Relaxed structures from a DFT study of Ga on Si's site at the 30° Shockley partial in Si (Fd-3m)

They can include metastable forms and reference structures, such as a clean host or a free molecule. Learned potentials proposed many of the starting structures, and made any amorphous part.

The defect in the dipole's cell (GaSi575, charge -1), relaxed in r2SCAN:
576
Lattice="20.5541 -18.8822 0.9265 19.5229 18.8822 -0.7957 0 0 15.3992" pbc="T T T"
Si 11.992 9.031 -0.319
Si 27.567 9.825 -0.266
Si 16.501 5.888 -0.151
Si 25.385 6.668 -0.176
Si 25.363 9.017 -0.184
Si 14.234 9.809 -0.201
Si 14.259 12.175 -0.18
Si 16.552 3.532 -0.086
Si 23.23 3.528 -0.072
Si 23.175 5.881 -0.125
Si 18.727 6.667 -0.123
Si 18.707 9.024 -0.139
Si 20.931 9.806 -0.134
Si 20.939 12.163 -0.105
Si 23.159 12.948 -0.131
Si 16.501 12.954 -0.115
Si 23.194 15.305 -0.066
Si 21.021 2.74 -0.046
Si 16.56 15.313 -0.044
Si 18.803 16.106 -0.016
Si 12.38 -0.411 0.14
Si 18.915 -0.398 0.081
Si 14.552 0.389 0.067
Si 21.12 0.386 0.06
Si 12.422 -2.779 0.265
Si 25.755 -2.747 0.253
Si 28.086 -6.661 0.403
Si 10.288 -6.036 0.435
Si 10.284 -3.727 0.436
Si 30.321 -3.446 0.441
Si 30.322 -5.835 0.506
Si 8.047 -6.726 0.555
Si 5.878 -2.772 0.67
Si 32.594 -2.715 0.822
Si 5.954 -0.391 0.848
Si 3.79 0.409 0.94
Si 39.563 -0.409 1.071
Si 37.376 0.395 1.121
Si 4.064 2.764 1.162
Si 6.332 3.531 1.243
Si 32.82 -0.371 1.264
Si 6.377 5.895 1.319
Si 33.115 3.602 1.427
Si 33.131 5.942 1.476
Si 8.626 6.649 1.518
Si 30.901 2.88 1.646
Si 28.696 6.73 1.615
Si 28.684 9.064 1.636
Si 10.876 9.842 1.58
Si 9.187 -0.624 1.716
Si 10.95 2.695 1.68
Si 13.136 5.88 1.68
Si 26.505 5.896 1.74
Si 15.358 9.029 1.737
Si 13.174 3.517 1.761
Si 26.551 3.541 1.787
Si 19.844 5.88 1.811
Si 15.368 6.667 1.758
Si 22.061 6.663 1.8
Si 22.038 9.016 1.787
Si 17.59 9.809 1.783
Si 24.254 9.798 1.75
Si 24.254 12.147 1.775
Si 17.607 12.169 1.812
Si 19.837 12.952 1.829
Si 28.823 -0.375 1.945
Si 24.468 0.389 1.946
Si 17.681 2.743 1.862
Si 24.351 2.744 1.855
Si 19.898 3.525 1.868
Si 19.889 15.31 1.901
Si 22.114 16.106 1.884
Si 15.596 -0.4 2.041
Si 22.266 -0.401 1.982
Si 11.247 0.368 2.036
Si 17.801 0.391 2.003
Si 17.964 -16.117 2.093
Si 20.189 -15.32 2.078
Si 20.177 -3.536 2.113
Si 15.725 -2.754 2.128
Si 22.394 -2.754 2.119
Si 20.239 -12.963 2.15
Si 15.819 -12.16 2.203
Si 22.469 -12.178 2.167
Si 15.82 -9.811 2.229
Si 22.486 -9.819 2.197
Si 18.036 -9.027 2.192
Si 24.719 -9.039 2.244
Si 18.015 -6.674 2.18
Si 24.709 -6.677 2.222
Si 13.57 -5.905 2.243
Si 20.231 -5.891 2.17
Si 13.527 -3.552 2.192
Si 26.902 -3.524 2.219
Si 11.387 -9.064 2.349
Si 26.94 -5.888 2.301
Si 9.17 -2.884 2.327
Si 29.127 -2.702 2.301
Si 30.888 0.617 2.252
Si 29.201 -9.851 2.402
Si 11.375 -6.727 2.371
Si 31.45 -6.658 2.463
Si 6.942 -5.955 2.499
Si 6.961 -3.617 2.545
Si 33.699 -5.903 2.659
Si 33.741 -3.537 2.731
Si 7.259 0.366 2.696
Si 36.012 -2.773 2.814
Si 2.724 -0.407 2.86
Si 0.536 0.398 2.912
Si 36.291 -0.417 3.033
Si 34.123 0.381 3.116
Si 7.478 2.707 3.151
Si 34.196 2.762 3.305
Si 32.027 6.713 3.422
Si 9.748 3.434 3.536
Si 29.794 3.716 3.543
Si 9.753 5.826 3.477
Si 29.785 6.026 3.545
Si 11.993 9.031 3.533
Si 11.989 6.65 3.578
Si 14.232 9.815 3.649
Si 27.579 9.818 3.587
Si 14.318 2.736 3.728
Si 27.654 2.769 3.716
Si 16.496 5.882 3.7
Si 23.182 5.882 3.724
Si 18.722 6.665 3.727
Si 25.393 6.673 3.673
Si 18.707 9.022 3.711
Si 25.367 9.024 3.666
Si 20.931 9.806 3.716
Si 14.252 12.184 3.673
Si 20.945 12.164 3.743
Si 16.495 12.955 3.739
Si 23.168 12.95 3.717
Si 27.699 0.4 3.846
Si 21.027 2.742 3.802
Si 16.545 3.525 3.767
Si 23.235 3.528 3.777
Si 16.547 15.315 3.815
Si 23.216 15.308 3.78
Si 18.788 16.106 3.838
Si 18.952 -0.396 3.921
Si 25.524 -0.397 3.916
Si 14.438 0.386 3.948
Si 21.154 0.388 3.901
Si 21.276 -16.115 3.995
Si 16.881 -15.317 4.043
Si 23.518 -15.321 4.021
Si 19.055 -2.75 4.028
Si 12.226 -0.428 4.047
Si 16.915 -12.96 4.11
Si 23.576 -12.962 4.095
Si 19.135 -12.174 4.084
Si 19.144 -9.817 4.114
Si 21.368 -9.034 4.118
Si 21.35 -6.677 4.104
Si 16.902 -5.893 4.105
Si 23.576 -5.897 4.132
Si 16.848 -3.54 4.053
Si 23.526 -3.54 4.067
Si 12.415 -2.774 4.123
Si 25.746 -2.745 4.108
Si 25.818 -12.186 4.161
Si 12.507 -9.837 4.244
Si 25.844 -9.819 4.183
Si 14.712 -9.03 4.164
Si 14.692 -6.681 4.156
Si 28.084 -9.038 4.3
Si 28.093 -6.657 4.252
Si 10.244 -5.914 4.293
Si 10.225 -3.553 4.3
Si 30.343 -3.449 4.289
Si 8.043 -6.72 4.409
Si 30.332 -5.838 4.35
Si 5.919 -2.791 4.513
Si 6.136 -0.429 4.636
Si 32.63 -2.732 4.656
Si 3.931 0.392 4.744
Si 30.936 0.613 4.713
Si 32.99 -0.401 5.018
Si 39.497 -0.407 4.953
Si 37.305 0.394 5.016
Si 4.084 2.756 5.002
Si 6.346 3.521 5.077
Si 6.386 5.889 5.16
Si 33.134 3.609 5.254
Si 33.138 5.947 5.324
Si 30.931 2.866 5.376
Si 8.631 6.648 5.363
Si 10.875 9.845 5.43
Si 10.923 2.681 5.545
Si 13.127 5.87 5.534
Si 28.696 6.726 5.506
Si 28.685 9.061 5.504
Si 13.159 3.502 5.616
Si 26.544 3.545 5.643
Si 26.5 5.898 5.595
Si 15.362 6.66 5.608
Si 22.063 6.663 5.648
Si 15.356 9.023 5.583
Si 22.037 9.015 5.637
Si 17.59 9.805 5.632
Si 24.253 9.796 5.601
Si 24.249 12.145 5.63
Si 28.989 -0.354 5.7
Si 17.685 2.745 5.709
Si 24.346 2.745 5.711
Si 19.901 3.527 5.716
Si 19.846 5.881 5.658
Si 17.61 12.165 5.659
Si 19.841 12.952 5.675
Si 19.894 15.31 5.743
Si 22.123 16.107 5.723
Si 15.63 -0.401 5.847
Si 17.825 0.392 5.825
Si 24.44 0.39 5.835
Si 20.181 -15.319 5.934
Si 22.244 -0.402 5.855
Si 17.953 -16.117 5.954
Si 20.235 -12.961 6.003
Si 15.824 -12.157 6.049
Si 22.464 -12.173 6.02
Si 22.487 -9.814 6.047
Si 18.037 -9.026 6.044
Si 18.013 -6.674 6.033
Si 20.23 -5.891 6.022
Si 13.533 -3.557 6.041
Si 20.175 -3.537 5.965
Si 15.73 -2.755 5.97
Si 22.391 -2.754 5.972
Si 11.09 0.349 5.987
Si 15.822 -9.808 6.079
Si 24.721 -9.032 6.095
Si 24.716 -6.669 6.072
Si 13.575 -5.909 6.085
Si 26.951 -5.876 6.148
Si 26.92 -3.507 6.067
Si 29.158 -2.687 6.14
Si 11.387 -9.069 6.174
Si 11.378 -6.732 6.172
Si 29.202 -9.851 6.251
Si 31.445 -6.654 6.318
Si 9.144 -2.873 6.306
Si 6.934 -5.955 6.356
Si 6.942 -3.619 6.426
Si 33.692 -5.897 6.518
Si 33.73 -3.529 6.602
Si 35.995 -2.765 6.675
Si 2.783 -0.405 6.654
Si 0.591 0.398 6.717
Si 7.093 0.395 6.651
Si 36.164 -0.401 6.926
Si 9.143 -0.621 6.962
Si 33.958 0.414 7.031
Si 7.449 2.725 7.021
Si 34.158 2.778 7.167
Si 9.746 5.831 7.331
Si 32.028 6.713 7.273
Si 9.733 3.443 7.392
Si 29.854 3.551 7.383
Si 29.826 5.909 7.384
Si 11.984 6.651 7.429
Si 11.992 9.031 7.382
Si 27.566 9.828 7.434
Si 16.5 5.888 7.549
Si 25.385 6.667 7.527
Si 25.363 9.017 7.516
Si 14.234 9.809 7.495
Si 14.259 12.175 7.517
Si 27.847 0.415 7.643
Si 14.332 2.737 7.575
Si 27.664 2.763 7.559
Si 16.551 3.532 7.615
Si 23.23 3.528 7.63
Si 23.174 5.881 7.575
Si 18.726 6.667 7.577
Si 18.707 9.024 7.562
Si 20.931 9.806 7.566
Si 20.938 12.163 7.595
Si 23.158 12.949 7.569
Si 16.5 12.954 7.583
Si 23.193 15.306 7.634
Si 25.633 -0.392 7.73
Si 21.021 2.74 7.654
Si 16.558 15.313 7.659
Si 18.801 16.107 7.682
Si 21.288 -16.116 7.839
Si 12.38 -0.411 7.84
Si 18.913 -0.398 7.781
Si 14.551 0.389 7.768
Si 21.117 0.385 7.761
Si 16.859 -15.32 7.899
Si 23.528 -15.323 7.861
Si 23.581 -12.964 7.939
Si 19.129 -12.175 7.936
Si 16.84 -3.538 7.904
Si 23.534 -3.534 7.913
Si 19.048 -2.751 7.879
Si 16.907 -12.962 7.963
Si 25.823 -12.192 8.005
Si 19.145 -9.818 7.964
Si 25.846 -9.823 8.03
Si 14.706 -9.034 8.015
Si 21.369 -9.032 7.969
Si 14.682 -6.684 8.008
Si 21.355 -6.675 7.952
Si 16.892 -5.892 7.957
Si 23.582 -5.892 7.981
Si 12.422 -2.779 7.965
Si 25.759 -2.743 7.955
Si 12.493 -9.822 8.094
Si 28.084 -9.038 8.148
Si 28.09 -6.656 8.104
Si 10.288 -6.035 8.135
Si 10.284 -3.727 8.136
Si 30.325 -5.83 8.205
Si 30.331 -3.439 8.15
Si 8.047 -6.724 8.254
Si 5.877 -2.772 8.371
Si 32.604 -2.712 8.527
Si 5.953 -0.391 8.549
Si 3.788 0.41 8.64
Si 39.56 -0.407 8.761
Si 37.372 0.396 8.812
Si 4.064 2.764 8.862
Si 6.332 3.531 8.942
Si 32.825 -0.369 8.958
Si 6.377 5.895 9.018
Si 33.109 3.6 9.134
Si 33.131 5.939 9.179
Si 8.626 6.649 9.217
Si 30.902 2.859 9.346
Si 28.7 6.722 9.308
Si 28.686 9.058 9.329
Si 10.875 9.845 9.279
Si 9.186 -0.624 9.417
Si 10.95 2.695 9.38
Si 13.136 5.881 9.38
Si 26.509 5.89 9.439
Si 15.357 9.031 9.436
Si 13.174 3.517 9.461
Si 26.559 3.535 9.498
Si 19.844 5.88 9.511
Si 15.368 6.669 9.458
Si 22.062 6.663 9.501
Si 22.038 9.016 9.488
Si 17.59 9.81 9.483
Si 24.255 9.798 9.451
Si 24.254 12.147 9.475
Si 17.605 12.17 9.512
Si 19.836 12.954 9.529
Si 28.847 -0.367 9.644
Si 24.477 0.388 9.641
Si 17.681 2.744 9.562
Si 24.357 2.743 9.554
Si 19.899 3.525 9.568
Si 19.886 15.311 9.601
Si 22.112 16.107 9.583
Si 15.597 -0.4 9.741
Si 22.273 -0.4 9.676
Si 11.246 0.368 9.737
Si 17.802 0.391 9.703
Si 17.961 -16.117 9.797
Si 20.186 -15.32 9.778
Si 20.239 -12.963 9.85
Si 20.179 -3.536 9.812
Si 15.725 -2.754 9.828
Si 22.396 -2.753 9.818
Si 15.818 -12.16 9.904
Si 22.468 -12.178 9.867
Si 15.82 -9.811 9.929
Si 22.487 -9.819 9.896
Si 18.036 -9.027 9.892
Si 24.719 -9.038 9.943
Si 18.015 -6.674 9.879
Si 24.711 -6.676 9.922
Si 13.57 -5.906 9.942
Si 20.232 -5.89 9.869
Si 13.527 -3.553 9.892
Si 26.908 -3.52 9.92
Si 30.913 0.607 9.945
Si 11.387 -9.066 10.048
Si 26.941 -5.884 10.001
Si 9.17 -2.884 10.027
Si 29.129 -2.693 10.005
Si 29.201 -9.85 10.102
Si 11.375 -6.728 10.07
Si 31.448 -6.654 10.166
Si 6.942 -5.955 10.2
Si 6.961 -3.617 10.246
Si 33.701 -5.906 10.357
Si 33.745 -3.545 10.434
Si 7.257 0.366 10.397
Si 36.011 -2.769 10.515
Si 2.718 -0.406 10.559
Si 0.527 0.398 10.61
Si 36.296 -0.414 10.725
Si 34.131 0.372 10.818
Si 7.477 2.707 10.85
Si 34.185 2.755 11.015
Si 32.026 6.712 11.124
Si 9.748 3.434 11.236
Si 9.753 5.826 11.177
Si 29.785 6.018 11.237
Si 11.992 9.032 11.232
Si 29.807 3.711 11.252
Si 11.988 6.651 11.277
Si 14.231 9.816 11.35
Si 27.582 9.811 11.284
Si 14.319 2.736 11.428
Si 27.67 2.755 11.421
Si 16.495 5.884 11.399
Si 23.185 5.88 11.423
Si 18.722 6.665 11.427
Si 25.397 6.671 11.372
Si 18.706 9.023 11.41
Si 25.369 9.021 11.364
Si 20.931 9.807 11.415
Si 14.25 12.185 11.375
Si 20.944 12.165 11.442
Si 16.493 12.957 11.44
Si 23.167 12.951 11.416
Si 21.03 2.741 11.501
Si 16.545 3.526 11.466
Si 23.239 3.526 11.476
Si 16.545 15.317 11.516
Si 23.215 15.309 11.479
Si 18.786 16.107 11.539
Si 18.957 -0.396 11.619
Si 25.535 -0.395 11.608
Si 14.439 0.386 11.648
Si 21.162 0.388 11.598
Si 27.717 0.384 11.562
Si 21.274 -16.116 11.695
Si 16.869 -15.319 11.745
Si 23.516 -15.322 11.72
Si 19.057 -2.75 11.727
Si 12.227 -0.429 11.746
Si 16.914 -12.962 11.81
Si 23.574 -12.963 11.795
Si 19.133 -12.174 11.783
Si 19.144 -9.817 11.813
Si 21.367 -9.034 11.817
Si 21.35 -6.677 11.802
Si 16.903 -5.892 11.805
Si 23.575 -5.898 11.831
Si 16.849 -3.539 11.752
Si 23.528 -3.541 11.765
Si 12.415 -2.775 11.822
Si 25.746 -2.745 11.808
Si 25.817 -12.187 11.86
Si 12.508 -9.839 11.943
Si 25.843 -9.82 11.882
Si 14.712 -9.03 11.863
Si 14.693 -6.681 11.855
Si 28.083 -9.037 11.998
Si 28.093 -6.657 11.953
Si 10.245 -5.916 11.992
Si 10.225 -3.555 11.999
Si 30.345 -3.436 11.996
Si 8.045 -6.725 12.107
Si 30.329 -5.826 12.051
Si 5.918 -2.791 12.213
Si 6.133 -0.429 12.335
Si 32.642 -2.736 12.356
Si 3.926 0.392 12.444
Ga 30.943 0.595 12.458
Si 33.032 -0.431 12.716
Si 39.492 -0.406 12.655
Si 37.298 0.393 12.718
Si 4.083 2.756 12.701
Si 6.346 3.52 12.776
Si 6.385 5.889 12.859
Si 33.119 3.624 12.958
Si 33.148 5.954 13.024
Si 30.929 2.882 13.096
Si 8.631 6.648 13.063
Si 10.874 9.847 13.129
Si 10.923 2.681 13.244
Si 13.127 5.87 13.233
Si 28.7 6.72 13.204
Si 28.687 9.056 13.204
Si 13.159 3.502 13.315
Si 26.55 3.541 13.338
Si 26.503 5.894 13.295
Si 15.362 6.661 13.308
Si 22.064 6.662 13.346
Si 15.355 9.024 13.284
Si 22.038 9.015 13.335
Si 17.59 9.805 13.332
Si 24.254 9.796 13.299
Si 24.25 12.144 13.329
Si 28.974 -0.375 13.437
Si 17.686 2.745 13.408
Si 24.351 2.743 13.411
Si 19.903 3.526 13.414
Si 19.847 5.881 13.357
Si 17.61 12.165 13.358
Si 19.84 12.952 13.375
Si 19.894 15.31 13.442
Si 22.123 16.107 13.423
Si 15.633 -0.401 13.546
Si 17.828 0.392 13.523
Si 24.448 0.388 13.531
Si 20.177 -15.321 13.634
Si 22.251 -0.401 13.555
Si 17.949 -16.119 13.652
Si 20.232 -12.964 13.702
Si 22.461 -12.177 13.719
Si 15.829 -12.147 13.748
Si 22.483 -9.819 13.746
Si 18.04 -9.022 13.743
Si 18.016 -6.67 13.733
Si 20.232 -5.889 13.721
Si 13.534 -3.557 13.74
Si 20.177 -3.535 13.665
Si 15.731 -2.755 13.669
Si 22.393 -2.754 13.671
Si 11.09 0.349 13.686
Si 15.827 -9.801 13.779
Si 24.715 -9.04 13.795
Si 24.708 -6.679 13.771
Si 13.575 -5.909 13.784
Si 26.939 -5.89 13.847
Si 26.91 -3.529 13.767
Si 29.13 -2.699 13.843
Si 11.388 -9.07 13.872
Si 11.379 -6.733 13.871
Si 29.201 -9.851 13.95
Si 31.444 -6.652 14.016
Si 9.144 -2.874 14.005
Si 6.936 -5.958 14.054
Si 6.943 -3.622 14.124
Si 33.691 -5.898 14.223
Si 33.73 -3.531 14.299
Si 7.092 0.395 14.35
Si 35.993 -2.762 14.377
Si 2.78 -0.405 14.355
Si 0.587 0.397 14.419
Si 36.168 -0.401 14.642
Si 9.142 -0.621 14.66
Si 33.962 0.407 14.723
Si 7.448 2.725 14.72
Si 34.155 2.774 14.855
Si 9.746 5.831 15.03
Si 32.028 6.716 14.969
Si 9.733 3.443 15.092
Si 29.848 3.569 15.078
Si 29.823 5.92 15.097
Si 11.984 6.651 15.128
Si 27.826 0.408 15.338
Si 14.332 2.737 15.274
Si 27.665 2.761 15.259
Si 25.622 -0.394 15.444
Si 21.288 -16.116 15.537
Si 16.856 -15.322 15.597
Si 23.528 -15.324 15.561
Si 23.58 -12.965 15.638
Si 19.129 -12.176 15.636
Si 16.841 -3.537 15.604
Si 23.531 -3.537 15.614
Si 19.049 -2.751 15.578
Si 16.907 -12.963 15.661
Si 25.822 -12.194 15.705
Si 19.144 -9.818 15.664
Si 25.844 -9.825 15.73
Si 14.707 -9.032 15.714
Si 21.368 -9.034 15.669
Si 14.682 -6.683 15.708
Si 21.354 -6.676 15.653
Si 16.893 -5.891 15.656
Si 23.579 -5.895 15.68
Si 12.493 -9.82 15.794
Si 28.083 -9.041 15.848
